Relaxed structures: Pn-3m Ag2O(100) on P-4m2 CdZnTe2(100) [zincblende (110)]

4 cells of Ag2O(100) on 3 of CdZnTe2(100), with [011] along [001]; the film is strained by −0.6% and −4.6% in the plane and +5.0% along its normal. The learned potential PET-MAD placed the film on the substrate, for up to three pairs of terminations. DFT then relaxed up to 6 Å on each side of the interface, with the rest of the substrate held and the rest of the film rigid, and the same atoms of each slab alone.

The interface (80 Ag, 15 Cd, 40 O, 30 Te and 15 Zn atoms), relaxed in r2SCAN+rVV10:
180
Lattice="0 6.3806 0 -13.2915 0 0 0 0 57.6" pbc="T T F"
Te -8.863 1.645 6.528
Te -4.432 1.645 6.528
Te -0.002 1.645 6.528
Zn -11.079 2.778 7.317
Zn -6.649 2.778 7.317
Zn -2.219 2.778 7.317
Cd -13.29 0.088 8.872
Cd -8.86 0.088 8.872
Cd -4.429 0.088 8.872
Te -11.077 4.718 9.042
Te -6.646 4.718 9.042
Te -2.216 4.718 9.042
Te -8.861 1.727 11.197
Te -4.431 1.727 11.197
Te 0 1.727 11.197
Zn -11.076 3.19 11.197
Zn -6.646 3.19 11.197
Zn -2.215 3.19 11.197
Cd -8.861 0 13.412
Cd -4.431 0 13.412
Cd 0 0 13.412
Te -11.076 4.653 13.412
Te -6.646 4.653 13.412
Te -2.215 4.653 13.412
Te -8.861 1.727 15.627
Te -4.431 1.727 15.627
Te 0 1.727 15.627
Zn -11.076 3.19 15.627
Zn -6.646 3.19 15.627
Zn -2.215 3.19 15.627
Cd -8.861 0 17.843
Cd -4.431 0 17.843
Cd 0 0 17.843
Te -11.076 4.653 17.843
Te -6.646 4.653 17.843
Te -2.215 4.653 17.843
Te -8.861 1.727 20.058
Te -4.431 1.727 20.058
Te 0 1.727 20.058
Zn -11.076 3.19 20.058
Zn -6.646 3.19 20.058
Zn -2.215 3.19 20.058
Te -2.211 4.732 22.108
Cd -13.225 0.01 22.296
Cd -4.487 0.009 22.294
Te -11.025 4.685 22.285
Te -6.689 4.686 22.274
Cd -8.862 0.126 22.386
Zn -2.206 2.996 24.078
Te -13.231 1.73 24.532
Te -4.453 1.7 24.545
Te -8.85 1.916 24.59
Zn -6.559 3.329 24.551
Zn -11.107 3.352 24.584
Te -2.177 4.906 25.87
Cd -8.922 0.134 26.736
Te -6.533 4.894 26.726
Te -11.227 4.903 26.778
Cd -4.129 0.364 27.115
Cd -0.306 0.419 27.083
Ag -3.578 3.506 27.63
Ag -0.743 3.499 27.643
Ag -7.412 2.755 28.11
O -2.209 0.36 28.349
O -5.045 2.068 28.327
O -12.628 1.989 28.398
O -8.308 0.887 28.672
Ag -10.002 3.735 28.849
Ag -7.834 5.26 29.604
Ag -2.226 1.862 29.744
Ag -12.475 0.536 29.833
Ag -5.306 0.692 29.835
Ag -2.237 5.16 29.753
Ag -5.32 3.601 29.908
Ag -12.507 3.43 30.02
Ag -9.798 1.175 30.187
O -8.916 3.41 30.806
O -2.274 3.472 31.045
O -12.243 5.296 31.07
O -5.605 5.426 31.05
Ag -7.307 2.961 32.08
Ag -10.467 3.009 32.188
Ag -10.635 5.873 32.23
Ag -3.996 5.947 32.244
Ag -3.842 2.962 32.292
Ag -0.554 5.864 32.261
Ag -7.168 5.956 32.3
Ag -0.77 2.892 32.361
O -12.247 2.911 33.361
O -5.602 2.911 33.361
O -8.925 6.102 33.361
O -2.279 6.102 33.361
Ag -12.244 1.316 34.642
Ag -8.928 1.317 34.645
Ag -5.598 1.316 34.642
Ag -2.283 1.317 34.645
Ag -12.251 4.507 34.645
Ag -8.921 4.507 34.642
Ag -5.605 4.507 34.645
Ag -2.276 4.507 34.642
O -8.924 2.913 35.927
O -2.278 2.913 35.927
O -12.246 6.104 35.927
O -5.601 6.104 35.927
Ag -10.585 2.913 37.128
Ag -7.258 2.909 37.12
Ag -3.94 2.913 37.128
Ag -0.612 2.909 37.12
Ag -10.581 6.099 37.12
Ag -7.263 6.103 37.128
Ag -3.935 6.099 37.12
Ag -0.617 6.103 37.128
O -12.247 2.911 38.325
O -5.602 2.911 38.325
O -8.925 6.102 38.325
O -2.279 6.102 38.325
Ag -12.244 1.316 39.606
Ag -8.928 1.317 39.609
Ag -5.598 1.316 39.606
Ag -2.283 1.317 39.609
Ag -12.251 4.507 39.609
Ag -8.921 4.507 39.606
Ag -5.605 4.507 39.609
Ag -2.276 4.507 39.606
O -8.924 2.913 40.891
O -2.278 2.913 40.891
O -12.246 6.104 40.891
O -5.601 6.104 40.891
Ag -10.585 2.913 42.092
Ag -7.258 2.909 42.084
Ag -3.94 2.913 42.092
Ag -0.612 2.909 42.084
Ag -10.581 6.099 42.084
Ag -7.263 6.103 42.092
Ag -3.935 6.099 42.084
Ag -0.617 6.103 42.092
O -12.247 2.911 43.289
O -5.602 2.911 43.289
O -8.925 6.102 43.289
O -2.279 6.102 43.289
Ag -12.244 1.316 44.57
Ag -8.928 1.317 44.573
Ag -5.598 1.316 44.57
Ag -2.283 1.317 44.573
Ag -12.251 4.507 44.573
Ag -8.921 4.507 44.57
Ag -5.605 4.507 44.573
Ag -2.276 4.507 44.57
O -8.924 2.913 45.855
O -2.278 2.913 45.855
O -12.246 6.104 45.855
O -5.601 6.104 45.855
Ag -10.607 2.904 47.038
Ag -3.962 2.904 47.038
Ag -7.284 6.095 47.038
Ag -0.639 6.095 47.038
Ag -7.255 2.905 47.066
Ag -0.609 2.905 47.066
Ag -10.578 6.095 47.066
Ag -3.932 6.095 47.066
O -12.243 2.903 48.285
O -5.598 2.903 48.285
O -8.92 6.093 48.285
O -2.275 6.093 48.285
Ag -12.017 1.218 49.484
Ag -5.371 1.218 49.484
Ag -8.697 1.397 49.482
Ag -2.051 1.397 49.482
Ag -8.694 4.408 49.484
Ag -2.049 4.408 49.484
Ag -12.02 4.588 49.482
Ag -5.374 4.588 49.482
O -8.417 2.901 50.835
O -1.771 2.901 50.835
O -11.74 6.091 50.835
O -5.094 6.091 50.835
Ag -10.579 2.899 51.084
Ag -3.933 2.899 51.084
Ag -7.256 6.09 51.084
Ag -0.611 6.09 51.084

The strained slab of Pn-3m Ag2O(100) alone (80 Ag and 40 O atoms), relaxed in r2SCAN+rVV10:
120
Lattice="0 6.3806 0 -13.2915 0 0 0 0 38.4" pbc="T T F"
O -8.885 0.082 7.648
Ag -10.375 1.513 7.719
Ag -7.403 1.522 7.718
Ag -3.649 3.029 7.815
Ag -0.842 3.021 7.777
O -11.96 2.877 7.912
O -5.825 2.897 7.916
O -2.179 6.183 8.129
Ag -8.891 5.025 9.144
Ag -11.956 4.426 9.296
Ag -5.833 4.452 9.294
Ag -2.224 1.297 9.416
Ag -2.216 4.701 9.419
Ag -12.355 1.538 9.589
Ag -5.447 1.573 9.612
Ag -8.887 1.25 10.07
O -8.89 3.43 10.51
O -2.245 3.003 10.621
O -12.219 6.05 10.575
O -5.56 6.071 10.575
Ag -10.535 3.132 11.747
Ag -7.244 3.134 11.745
Ag -3.893 2.933 11.822
Ag -0.592 2.922 11.817
Ag -10.595 6.147 11.826
Ag -7.183 6.147 11.829
Ag -3.919 6.07 11.795
Ag -0.567 6.062 11.797
O -12.212 2.922 12.984
O -5.567 2.922 12.984
O -8.889 6.112 12.984
O -2.244 6.112 12.984
Ag -12.209 1.327 14.265
Ag -8.893 1.327 14.267
Ag -5.564 1.327 14.265
Ag -2.248 1.327 14.267
Ag -12.216 4.518 14.267
Ag -8.886 4.517 14.265
Ag -5.57 4.518 14.267
Ag -2.241 4.517 14.265
O -8.889 2.924 15.55
O -2.243 2.924 15.55
O -12.211 6.114 15.55
O -5.566 6.114 15.55
Ag -7.223 2.919 16.742
Ag -0.577 2.919 16.742
Ag -10.546 6.109 16.742
Ag -3.9 6.109 16.742
Ag -10.55 2.923 16.75
Ag -3.905 2.923 16.75
Ag -7.228 6.113 16.75
Ag -0.582 6.113 16.75
O -12.212 2.922 17.948
O -5.567 2.922 17.948
O -8.889 6.112 17.948
O -2.244 6.112 17.948
Ag -12.209 1.327 19.229
Ag -8.893 1.327 19.231
Ag -5.564 1.327 19.229
Ag -2.248 1.327 19.231
Ag -12.216 4.518 19.231
Ag -8.886 4.517 19.229
Ag -5.57 4.518 19.231
Ag -2.241 4.517 19.229
O -8.889 2.924 20.514
O -2.243 2.924 20.514
O -12.211 6.114 20.514
O -5.566 6.114 20.514
Ag -10.55 2.923 21.714
Ag -7.223 2.919 21.706
Ag -3.905 2.923 21.714
Ag -0.577 2.919 21.706
Ag -10.546 6.109 21.706
Ag -7.228 6.113 21.714
Ag -3.9 6.109 21.706
Ag -0.582 6.113 21.714
O -12.212 2.922 22.912
O -5.567 2.922 22.912
O -8.889 6.112 22.912
O -2.244 6.112 22.912
Ag -12.209 1.327 24.193
Ag -8.893 1.327 24.195
Ag -5.564 1.327 24.193
Ag -2.248 1.327 24.195
Ag -12.216 4.518 24.195
Ag -8.886 4.517 24.193
Ag -5.57 4.518 24.195
Ag -2.241 4.517 24.193
O -8.889 2.924 25.478
O -2.243 2.924 25.478
O -12.211 6.114 25.478
O -5.566 6.114 25.478
Ag -10.572 2.915 26.66
Ag -7.22 2.915 26.689
Ag -3.926 2.915 26.66
Ag -0.574 2.915 26.689
Ag -10.543 6.106 26.689
Ag -7.249 6.105 26.66
Ag -3.897 6.106 26.689
Ag -0.604 6.105 26.66
O -12.208 2.913 27.908
O -5.563 2.913 27.908
O -8.885 6.103 27.908
O -2.24 6.103 27.908
Ag -11.982 1.228 29.107
Ag -5.336 1.228 29.107
Ag -8.662 1.408 29.104
Ag -2.016 1.408 29.104
Ag -8.659 4.419 29.107
Ag -2.014 4.419 29.107
Ag -11.985 4.598 29.104
Ag -5.339 4.598 29.104
O -8.382 2.911 30.457
O -1.736 2.911 30.457
O -11.705 6.101 30.457
O -5.059 6.101 30.457
Ag -10.544 2.91 30.707
Ag -3.898 2.91 30.707
Ag -7.221 6.1 30.707
Ag -0.576 6.1 30.707
